Relaxed structures: P-3m1 BaMg2Bi2(0001) on F-43m NbFeSb(110)

5 cells of BaMg2Bi2(0001) on 4 of NbFeSb(110), with [1-100] along [1-10]; the film is strained by −0.7% and −2.7% in the plane and +1.3% along its normal. The learned potential PET-MAD placed the film on the substrate, for up to three pairs of terminations. DFT then relaxed up to 6 Å on each side of the interface, with the rest of the substrate held and the rest of the film rigid, and the same atoms of each slab alone.

The interface (15 Ba, 30 Bi, 44 Fe, 30 Mg, 44 Nb and 44 Sb atoms), relaxed in r2SCAN+rVV10:
207
Lattice="-8.3583 0 0 -4.1792 -11.8205 0 0 0 60.48" pbc="T T F"
Sb -8.361 -8.782 7.231
Sb -4.182 -8.782 7.231
Sb -8.361 -2.871 7.231
Sb -4.182 -2.871 7.231
Nb -8.36 -11.766 7.523
Nb -4.181 -11.766 7.523
Nb -8.36 -5.856 7.523
Nb -4.181 -5.856 7.523
Fe -10.445 -10.34 7.584
Fe -6.266 -10.34 7.584
Fe -6.266 -4.43 7.584
Fe -2.087 -4.43 7.584
Nb -10.448 -8.859 9.425
Nb -6.269 -8.859 9.425
Nb -6.269 -2.948 9.425
Nb -2.089 -2.948 9.425
Fe -8.358 -7.331 9.491
Fe -4.179 -7.331 9.491
Fe -8.358 -1.421 9.491
Fe -4.179 -1.421 9.491
Sb -10.448 -11.818 9.56
Sb -6.269 -11.818 9.56
Sb -6.269 -5.907 9.56
Sb -2.09 -5.907 9.56
Nb -8.358 -11.805 11.62
Nb -4.178 -11.805 11.62
Fe -10.448 -10.332 11.629
Fe -6.269 -10.332 11.629
Sb -8.359 -8.851 11.562
Sb -4.18 -8.851 11.562
Nb -8.358 -5.895 11.62
Nb -4.178 -5.895 11.62
Fe -6.269 -4.422 11.629
Fe -2.09 -4.422 11.629
Sb -8.359 -2.941 11.562
Sb -4.18 -2.941 11.562
Nb -10.448 -8.865 13.684
Nb -6.269 -8.865 13.684
Fe -8.358 -7.388 13.684
Fe -4.179 -7.388 13.684
Sb -6.269 -5.91 13.684
Sb -2.09 -5.91 13.684
Nb -6.269 -2.955 13.684
Nb -2.09 -2.955 13.684
Fe -8.358 -1.478 13.684
Fe -4.179 -1.478 13.684
Sb -6.269 0 13.684
Sb -2.09 0 13.684
Fe -10.448 -10.343 15.773
Fe -6.269 -10.343 15.773
Sb -8.358 -8.865 15.773
Sb -4.179 -8.865 15.773
Nb -8.358 -5.91 15.773
Nb -4.179 -5.91 15.773
Fe -6.269 -4.433 15.773
Fe -2.09 -4.433 15.773
Sb -8.358 -2.955 15.773
Sb -4.179 -2.955 15.773
Nb -4.179 0 15.773
Nb 0 0 15.773
Nb -10.448 -8.865 17.863
Nb -6.269 -8.865 17.863
Fe -8.358 -7.388 17.863
Fe -4.179 -7.388 17.863
Sb -6.269 -5.91 17.863
Sb -2.09 -5.91 17.863
Nb -6.269 -2.955 17.863
Nb -2.09 -2.955 17.863
Fe -8.358 -1.478 17.863
Fe -4.179 -1.478 17.863
Sb -6.269 0 17.863
Sb -2.09 0 17.863
Fe -10.448 -10.343 19.953
Fe -6.269 -10.343 19.953
Sb -8.358 -8.865 19.953
Sb -4.179 -8.865 19.953
Nb -8.358 -5.91 19.953
Nb -4.179 -5.91 19.953
Fe -6.269 -4.433 19.953
Fe -2.09 -4.433 19.953
Sb -8.358 -2.955 19.953
Sb -4.179 -2.955 19.953
Nb -4.179 0 19.953
Nb 0 0 19.953
Nb -10.448 -8.865 22.042
Nb -6.269 -8.865 22.042
Fe -8.358 -7.388 22.042
Fe -4.179 -7.388 22.042
Sb -6.269 -5.91 22.042
Sb -2.09 -5.91 22.042
Nb -6.269 -2.955 22.042
Nb -2.09 -2.955 22.042
Fe -8.358 -1.478 22.042
Fe -4.179 -1.478 22.042
Sb -6.269 0 22.042
Sb -2.09 0 22.042
Nb -8.342 -11.817 24.124
Nb -4.185 -11.812 24.118
Fe -10.449 -10.336 24.123
Sb -8.357 -8.859 24.146
Sb -4.182 -8.864 24.128
Nb -8.352 -5.911 24.13
Nb -4.203 -5.91 24.127
Fe -2.083 -4.439 24.107
Sb -4.196 -2.964 24.123
Sb -8.345 -2.95 24.142
Fe -6.267 -10.336 24.154
Fe -6.284 -4.451 24.155
Nb -10.461 -8.906 26.229
Fe -4.215 -7.381 26.19
Sb -10.46 -5.974 26.156
Nb -2.104 -2.963 26.175
Fe -4.175 -1.461 26.177
Fe -8.34 -1.434 26.228
Sb -6.264 -0.031 26.162
Sb -2.065 -0.008 26.239
Nb -6.265 -8.87 26.256
Fe -8.363 -7.417 26.302
Sb -6.304 -5.917 26.28
Nb -6.259 -2.969 26.286
Fe -2.095 -4.481 28.091
Fe -10.451 -10.424 28.231
Nb -4.196 -0.01 28.225
Nb -12.461 -11.809 28.296
Sb -8.396 -8.942 28.346
Sb -4.169 -8.779 28.297
Nb -4.164 -5.826 28.281
Sb -8.456 -2.897 28.323
Fe -6.252 -10.453 28.432
Nb -8.466 -5.834 28.369
Fe -6.286 -4.456 28.372
Sb -4.111 -2.879 28.355
Mg -6.316 -7.717 30.143
Mg -2.254 -0.98 30.162
Mg -11 -9.359 30.596
Mg -2.32 -4.833 30.587
Mg -6.861 -2.688 30.574
Bi -5.571 -0.093 30.816
Bi -5.311 -5.185 31.067
Bi -9.149 -7.225 31.21
Bi -5.432 -10.194 31.26
Bi -1.108 -2.742 32.04
Ba -8.092 -9.796 33.498
Ba -3.899 -7.388 33.513
Ba -3.987 -2.665 33.595
Ba -8.011 -0.261 33.629
Ba -7.964 -5.107 33.691
Bi -10.834 -9.778 35.799
Bi -6.655 -7.414 35.799
Bi -2.475 -5.05 35.799
Bi -6.655 -2.686 35.799
Bi -2.475 -0.322 35.799
Mg -5.248 -9.778 36.754
Mg -9.427 -7.414 36.754
Mg -5.248 -5.05 36.754
Mg -1.069 -2.686 36.754
Mg -5.248 -0.321 36.754
Mg -10.847 -9.778 38.756
Mg -6.668 -7.414 38.756
Mg -2.489 -5.05 38.756
Mg -6.668 -2.686 38.756
Mg -2.489 -0.322 38.756
Bi -5.262 -9.778 39.713
Bi -9.441 -7.414 39.713
Bi -5.262 -5.05 39.713
Bi -1.083 -2.686 39.713
Bi -5.262 -0.321 39.713
Ba -8.047 -9.778 41.934
Ba -3.868 -7.414 41.934
Ba -8.047 -5.049 41.934
Ba -3.868 -2.685 41.934
Ba -8.047 -0.321 41.934
Bi -10.834 -9.778 44.153
Bi -6.655 -7.414 44.153
Bi -2.475 -5.05 44.153
Bi -6.655 -2.686 44.153
Bi -2.475 -0.322 44.153
Mg -5.248 -9.778 45.108
Mg -9.427 -7.414 45.108
Mg -5.248 -5.05 45.108
Mg -1.069 -2.686 45.108
Mg -5.248 -0.321 45.108
Mg -10.847 -9.778 47.11
Mg -6.668 -7.414 47.11
Mg -2.489 -5.05 47.11
Mg -6.668 -2.686 47.11
Mg -2.489 -0.322 47.11
Bi -5.262 -9.778 48.067
Bi -9.441 -7.414 48.067
Bi -5.262 -5.05 48.067
Bi -1.083 -2.686 48.067
Bi -5.262 -0.321 48.067
Ba -8.03 -9.778 50.304
Ba -3.851 -7.414 50.304
Ba -8.03 -5.05 50.304
Ba -3.851 -2.686 50.304
Ba -8.03 -0.321 50.304
Bi -10.815 -9.784 52.629
Bi -6.636 -7.42 52.629
Bi -2.457 -5.056 52.629
Bi -6.636 -2.692 52.629
Bi -2.457 -0.328 52.629
Mg -5.228 -9.781 53.233
Mg -9.407 -7.417 53.233
Mg -5.228 -5.053 53.233
Mg -1.049 -2.689 53.233
Mg -5.228 -0.325 53.233

The strained slab of P-3m1 BaMg2Bi2(0001) alone (15 Ba, 30 Bi and 30 Mg atoms), relaxed in r2SCAN+rVV10:
75
Lattice="-8.3583 0 0 -4.1792 -11.8205 0 0 0 35.84" pbc="T T F"
Mg -10.898 -9.768 6.617
Mg -6.72 -7.404 6.618
Mg -2.54 -5.041 6.617
Mg -6.719 -2.678 6.617
Mg -2.54 -0.312 6.617
Bi -5.308 -9.769 7.231
Bi -9.486 -7.405 7.232
Bi -5.306 -5.042 7.229
Bi -1.127 -2.678 7.23
Bi -5.307 -0.313 7.229
Ba -8.086 -9.77 9.563
Ba -3.906 -7.406 9.558
Ba -8.085 -5.041 9.562
Ba -3.907 -2.677 9.557
Ba -8.085 -0.315 9.554
Bi -10.853 -9.771 11.789
Bi -6.674 -7.407 11.789
Bi -2.494 -5.042 11.789
Bi -6.674 -2.678 11.789
Bi -2.494 -0.314 11.789
Mg -5.267 -9.77 12.744
Mg -9.446 -7.406 12.744
Mg -5.267 -5.042 12.744
Mg -1.088 -2.678 12.744
Mg -5.267 -0.314 12.744
Mg -10.866 -9.771 14.746
Mg -6.687 -7.407 14.746
Mg -2.508 -5.043 14.746
Mg -6.687 -2.679 14.746
Mg -2.508 -0.315 14.746
Bi -5.281 -9.77 15.704
Bi -9.46 -7.406 15.704
Bi -5.281 -5.042 15.704
Bi -1.102 -2.678 15.704
Bi -5.281 -0.314 15.704
Ba -8.066 -9.77 17.925
Ba -3.887 -7.406 17.925
Ba -8.066 -5.042 17.925
Ba -3.887 -2.678 17.925
Ba -8.066 -0.314 17.925
Bi -10.853 -9.771 20.143
Bi -6.674 -7.407 20.143
Bi -2.494 -5.042 20.143
Bi -6.674 -2.678 20.143
Bi -2.494 -0.314 20.143
Mg -5.267 -9.77 21.098
Mg -9.446 -7.406 21.098
Mg -5.267 -5.042 21.098
Mg -1.088 -2.678 21.098
Mg -5.267 -0.314 21.098
Mg -10.866 -9.771 23.1
Mg -6.687 -7.407 23.1
Mg -2.508 -5.043 23.1
Mg -6.687 -2.679 23.1
Mg -2.508 -0.315 23.1
Bi -5.281 -9.77 24.057
Bi -9.46 -7.406 24.057
Bi -5.281 -5.042 24.057
Bi -1.102 -2.678 24.057
Bi -5.281 -0.314 24.057
Ba -8.05 -9.77 26.294
Ba -3.87 -7.406 26.294
Ba -8.05 -5.042 26.294
Ba -3.87 -2.678 26.294
Ba -8.05 -0.314 26.294
Bi -10.834 -9.777 28.619
Bi -6.655 -7.413 28.619
Bi -2.476 -5.049 28.619
Bi -6.655 -2.685 28.619
Bi -2.476 -0.321 28.619
Mg -5.247 -9.774 29.223
Mg -9.426 -7.41 29.223
Mg -5.247 -5.046 29.223
Mg -1.068 -2.681 29.223
Mg -5.247 -0.317 29.223
